Relaxed structures from a DFT study of Si2 adsorbed on Si-terminated IrSi(011) (axes b < a < c)

They can include metastable forms and reference structures, such as a clean host or a free molecule. Learned potentials proposed many of the starting structures, and made any amorphous part.

A slab (Ir48Si50), relaxed in rev-vdW-DF2 with the first 48 atoms held:
98
Lattice="13.176 0 0 -5.5698 11.9409 0 0 0 22.5" pbc="T T F"
Si 6.923 2.416 6
Si -0.296 2.818 6
Si 2.237 5.401 6
Si 8.194 5.803 6
Si -2.449 8.386 6
Si 3.507 8.788 6
Si 6.04 11.371 6
Si -1.179 11.774 6
Ir 0.398 0.6 6.788
Ir 4.62 2.107 6.788
Ir 8.888 3.585 6.788
Ir -0.066 5.092 6.788
Ir 4.201 6.571 6.788
Ir 8.423 8.078 6.788
Ir -0.485 9.556 6.788
Ir 3.737 11.063 6.788
Ir 6.696 0.194 7.05
Ir 10.963 1.672 7.05
Ir 2.009 3.179 7.05
Ir 6.277 4.657 7.05
Ir -2.677 6.164 7.05
Ir 1.59 7.643 7.05
Ir 5.812 9.15 7.05
Ir -3.096 10.628 7.05
Si 2.703 0.961 7.837
Si 8.66 1.364 7.837
Si 11.193 3.947 7.837
Si 3.973 4.349 7.837
Si 6.506 6.932 7.837
Si -0.713 7.334 7.837
Si 1.82 9.917 7.837
Si 7.777 10.319 7.837
Si 12.434 0.724 8.916
Si 5.215 1.126 8.916
Si 7.747 3.709 8.916
Si 0.528 4.111 8.916
Si 3.061 6.694 8.916
Si 9.018 7.096 8.916
Si -1.625 9.68 8.916
Si 4.331 10.082 8.916
Ir 10.131 0.415 9.704
Ir 1.222 1.894 9.704
Ir 5.444 3.401 9.704
Ir 9.712 4.879 9.704
Ir 0.758 6.386 9.704
Ir 5.025 7.864 9.704
Ir -3.929 9.371 9.704
Ir 0.339 10.849 9.704
Ir 7.526 1.501 9.913
Ir 2.841 4.493 9.924
Ir 7.115 5.966 9.913
Ir -1.848 7.474 9.919
Ir 2.439 8.975 9.949
Ir -2.258 11.934 9.922
Ir 11.788 2.972 9.968
Ir 6.658 10.457 9.97
Si 3.523 2.275 10.741
Si 9.491 2.664 10.732
Si -1.178 5.271 10.748
Si 4.828 5.638 10.732
Si 7.339 8.229 10.739
Si 2.628 11.245 10.746
Si 0.14 8.624 10.753
Si -4.546 11.616 10.757
Si 5.3 11.513 11.792
Si 0.103 2.145 11.886
Si 6.173 2.48 11.883
Si 8.626 5.142 11.869
Si 1.454 5.497 11.884
Si 3.934 8.107 11.871
Si -3.224 8.477 11.863
Si -0.773 11.089 11.88
Ir 6.875 0.258 12.605
Ir 2.157 3.255 12.59
Ir 6.318 4.818 12.572
Ir -2.519 6.29 12.623
Ir 1.628 7.839 12.62
Ir -3.121 10.838 12.588
Ir 4.214 1.336 12.793
Ir 8.428 2.893 12.822
Ir -0.485 4.347 12.799
Ir 3.697 5.846 12.79
Ir 7.993 7.318 12.82
Ir -0.998 8.862 12.811
Ir 5.929 9.226 12.77
Ir 11.053 1.842 12.856
Ir 3.364 10.308 12.889
Ir 7.436 11.782 13.058
Si 1.896 1.069 13.436
Si 4.433 3.616 13.396
Si -0.254 6.622 13.424
Si 5.674 6.967 13.445
Si 9.058 0.686 13.466
Si 10.352 4.111 13.454
Si 8.303 9.544 13.474
Si 0.978 10.011 13.45
Si 5.245 10.744 14.432
Si 11.931 0.987 14.924

A slab (Ir48Si50), relaxed in rev-vdW-DF2 with the first 48 atoms held:
98
Lattice="13.176 0 0 -5.5698 11.9409 0 0 0 22.5" pbc="T T F"
Si 6.923 2.416 6
Si -0.296 2.818 6
Si 2.237 5.401 6
Si 8.194 5.803 6
Si -2.449 8.386 6
Si 3.507 8.788 6
Si 6.04 11.371 6
Si -1.179 11.774 6
Ir 0.398 0.6 6.788
Ir 4.62 2.107 6.788
Ir 8.888 3.585 6.788
Ir -0.066 5.092 6.788
Ir 4.201 6.571 6.788
Ir 8.423 8.078 6.788
Ir -0.485 9.556 6.788
Ir 3.737 11.063 6.788
Ir 6.696 0.194 7.05
Ir 10.963 1.672 7.05
Ir 2.009 3.179 7.05
Ir 6.277 4.657 7.05
Ir -2.677 6.164 7.05
Ir 1.59 7.643 7.05
Ir 5.812 9.15 7.05
Ir -3.096 10.628 7.05
Si 2.703 0.961 7.837
Si 8.66 1.364 7.837
Si 11.193 3.947 7.837
Si 3.973 4.349 7.837
Si 6.506 6.932 7.837
Si -0.713 7.334 7.837
Si 1.82 9.917 7.837
Si 7.777 10.319 7.837
Si 12.434 0.724 8.916
Si 5.215 1.126 8.916
Si 7.747 3.709 8.916
Si 0.528 4.111 8.916
Si 3.061 6.694 8.916
Si 9.018 7.096 8.916
Si -1.625 9.68 8.916
Si 4.331 10.082 8.916
Ir 10.131 0.415 9.704
Ir 1.222 1.894 9.704
Ir 5.444 3.401 9.704
Ir 9.712 4.879 9.704
Ir 0.758 6.386 9.704
Ir 5.025 7.864 9.704
Ir -3.929 9.371 9.704
Ir 0.339 10.849 9.704
Ir 3.315 0.011 9.937
Ir 7.529 1.507 9.923
Ir -1.385 2.968 9.922
Ir 2.848 4.493 9.92
Ir 7.112 5.962 9.922
Ir -1.843 7.478 9.925
Ir 2.427 8.941 9.91
Ir 6.641 10.465 9.915
Si -1.172 5.254 10.74
Si 7.313 8.248 10.741
Si 2.661 11.223 10.694
Si -4.553 11.609 10.747
Si 3.519 2.274 10.762
Si 9.5 2.642 10.778
Si 4.826 5.64 10.759
Si 0.139 8.618 10.751
Si 6.162 2.534 11.765
Si 0.101 2.128 11.883
Si 8.59 5.098 11.898
Si 1.456 5.459 11.885
Si 3.907 8.096 11.876
Si -3.243 8.464 11.88
Si -0.779 11.048 11.887
Si 5.219 11.463 11.886
Ir 6.791 0.237 12.521
Ir 10.954 1.852 12.62
Ir 2.183 3.235 12.595
Ir 6.302 4.847 12.63
Ir -2.537 6.231 12.586
Ir 1.597 7.797 12.582
Ir 5.95 9.248 12.584
Ir -3.077 10.818 12.606
Ir 3.262 10.274 12.743
Ir -0.491 4.31 12.792
Ir 3.688 5.864 12.818
Ir 7.999 7.32 12.795
Ir -1.019 8.823 12.802
Ir 7.476 11.838 12.802
Ir 4.269 1.358 12.897
Ir 8.324 2.819 12.936
Si 1.869 1.045 13.433
Si 10.335 4.035 13.445
Si -0.273 6.585 13.415
Si 5.663 7.043 13.428
Si 8.207 9.599 13.406
Si 4.416 3.662 13.452
Si 9.172 0.587 13.605
Si 0.957 9.915 13.588
Si 6.41 1.89 14.331
Si 1.882 11.567 14.982

A slab (Ir48Si50), relaxed in rev-vdW-DF2 with the first 48 atoms held:
98
Lattice="13.176 0 0 -5.5698 11.9409 0 0 0 22.5" pbc="T T F"
Si 6.923 2.416 6
Si -0.296 2.818 6
Si 2.237 5.401 6
Si 8.194 5.803 6
Si -2.449 8.386 6
Si 3.507 8.788 6
Si 6.04 11.371 6
Si -1.179 11.774 6
Ir 0.398 0.6 6.788
Ir 4.62 2.107 6.788
Ir 8.888 3.585 6.788
Ir -0.066 5.092 6.788
Ir 4.201 6.571 6.788
Ir 8.423 8.078 6.788
Ir -0.485 9.556 6.788
Ir 3.737 11.063 6.788
Ir 6.696 0.194 7.05
Ir 10.963 1.672 7.05
Ir 2.009 3.179 7.05
Ir 6.277 4.657 7.05
Ir -2.677 6.164 7.05
Ir 1.59 7.643 7.05
Ir 5.812 9.15 7.05
Ir -3.096 10.628 7.05
Si 2.703 0.961 7.837
Si 8.66 1.364 7.837
Si 11.193 3.947 7.837
Si 3.973 4.349 7.837
Si 6.506 6.932 7.837
Si -0.713 7.334 7.837
Si 1.82 9.917 7.837
Si 7.777 10.319 7.837
Si 12.434 0.724 8.916
Si 5.215 1.126 8.916
Si 7.747 3.709 8.916
Si 0.528 4.111 8.916
Si 3.061 6.694 8.916
Si 9.018 7.096 8.916
Si -1.625 9.68 8.916
Si 4.331 10.082 8.916
Ir 10.131 0.415 9.704
Ir 1.222 1.894 9.704
Ir 5.444 3.401 9.704
Ir 9.712 4.879 9.704
Ir 0.758 6.386 9.704
Ir 5.025 7.864 9.704
Ir -3.929 9.371 9.704
Ir 0.339 10.849 9.704
Ir 7.525 1.505 9.921
Ir -1.374 2.981 9.924
Ir 2.857 4.512 9.948
Ir 7.11 5.962 9.912
Ir -1.846 7.477 9.912
Ir -2.26 11.932 9.919
Ir 2.418 8.962 9.971
Ir 6.641 10.447 9.969
Si 9.503 2.662 10.74
Si -1.176 5.266 10.732
Si 4.833 5.643 10.745
Si 7.334 8.234 10.73
Si 0.109 8.636 10.738
Si -4.54 11.608 10.748
Si 3.511 2.279 10.752
Si 2.634 11.238 10.755
Si 3.948 8.177 11.793
Si 0.121 2.146 11.883
Si 6.131 2.491 11.879
Si 8.569 5.147 11.883
Si 1.438 5.498 11.871
Si -3.232 8.497 11.868
Si -0.771 11.108 11.863
Si 5.261 11.444 11.886
Ir 6.896 0.258 12.586
Ir 10.968 1.835 12.589
Ir 2.17 3.294 12.617
Ir 6.258 4.844 12.602
Ir -2.551 6.268 12.572
Ir -3.051 10.822 12.621
Ir 4.207 1.346 12.809
Ir 8.36 2.889 12.793
Ir -0.511 4.326 12.789
Ir 7.989 7.366 12.819
Ir 1.608 7.778 12.77
Ir -0.993 8.843 12.819
Ir 7.505 11.844 12.799
Ir 3.675 5.912 12.889
Ir 5.927 9.3 12.859
Ir 3.288 10.223 13.058
Si 9.097 0.674 13.434
Si 1.862 1.074 13.424
Si 4.413 3.623 13.447
Si 10.334 4.05 13.395
Si -0.331 6.591 13.445
Si 5.723 7.002 13.461
Si 8.28 9.624 13.453
Si 0.893 10.065 13.474
Si 3.266 7.797 14.437
Si 4.778 9.731 14.924

A slab (Ir48Si50), relaxed in rev-vdW-DF2 with the first 48 atoms held:
98
Lattice="13.176 0 0 -5.5698 11.9409 0 0 0 22.5" pbc="T T F"
Si 6.923 2.416 6
Si -0.296 2.818 6
Si 2.237 5.401 6
Si 8.194 5.803 6
Si -2.449 8.386 6
Si 3.507 8.788 6
Si 6.04 11.371 6
Si -1.179 11.774 6
Ir 0.398 0.6 6.788
Ir 4.62 2.107 6.788
Ir 8.888 3.585 6.788
Ir -0.066 5.092 6.788
Ir 4.201 6.571 6.788
Ir 8.423 8.078 6.788
Ir -0.485 9.556 6.788
Ir 3.737 11.063 6.788
Ir 6.696 0.194 7.05
Ir 10.963 1.672 7.05
Ir 2.009 3.179 7.05
Ir 6.277 4.657 7.05
Ir -2.677 6.164 7.05
Ir 1.59 7.643 7.05
Ir 5.812 9.15 7.05
Ir -3.096 10.628 7.05
Si 2.703 0.961 7.837
Si 8.66 1.364 7.837
Si 11.193 3.947 7.837
Si 3.973 4.349 7.837
Si 6.506 6.932 7.837
Si -0.713 7.334 7.837
Si 1.82 9.917 7.837
Si 7.777 10.319 7.837
Si 12.434 0.724 8.916
Si 5.215 1.126 8.916
Si 7.747 3.709 8.916
Si 0.528 4.111 8.916
Si 3.061 6.694 8.916
Si 9.018 7.096 8.916
Si -1.625 9.68 8.916
Si 4.331 10.082 8.916
Ir 10.131 0.415 9.704
Ir 1.222 1.894 9.704
Ir 5.444 3.401 9.704
Ir 9.712 4.879 9.704
Ir 0.758 6.386 9.704
Ir 5.025 7.864 9.704
Ir -3.929 9.371 9.704
Ir 0.339 10.849 9.704
Ir 7.54 1.52 9.928
Ir -1.371 3 9.94
Ir 2.846 4.487 9.932
Ir 7.11 5.962 9.922
Ir -1.835 7.482 9.923
Ir 2.428 8.956 9.939
Ir 6.652 10.473 9.925
Ir -2.258 11.937 9.921
Si 3.531 2.27 10.738
Si 9.524 2.651 10.78
Si -1.161 5.258 10.782
Si 4.81 5.644 10.791
Si 7.326 8.249 10.751
Si 0.143 8.633 10.777
Si 2.628 11.246 10.755
Si -4.534 11.606 10.768
Si 0.135 2.17 11.846
Si 1.482 5.551 11.784
Si 6.154 2.542 11.874
Si 8.625 5.168 11.881
Si 3.94 8.137 11.904
Si -3.193 8.511 11.899
Si -0.762 11.147 11.897
Si 5.272 11.514 11.884
Ir 6.859 0.343 12.61
Ir 2.135 3.369 12.648
Ir 6.306 4.903 12.616
Ir -2.453 6.265 12.601
Ir 5.99 9.279 12.598
Ir 11.019 1.904 12.674
Ir 1.648 7.845 12.656
Ir -3.055 10.851 12.651
Ir 4.168 1.402 12.834
Ir 8.388 2.929 12.837
Ir 8.037 7.352 12.813
Ir -0.96 8.893 12.846
Ir 3.336 10.349 12.813
Ir 7.504 11.881 12.807
Ir 3.687 5.884 13.014
Ir -0.436 4.334 13.058
Si 9.122 0.687 13.43
Si 4.499 3.642 13.444
Si 8.245 9.64 13.427
Si 1.006 10.075 13.429
Si 10.357 4.089 13.456
Si -0.249 6.687 13.509
Si 5.703 7.085 13.463
Si 1.867 1.083 13.582
Si 1.775 5.195 14.459
Si 0.738 2.981 14.767
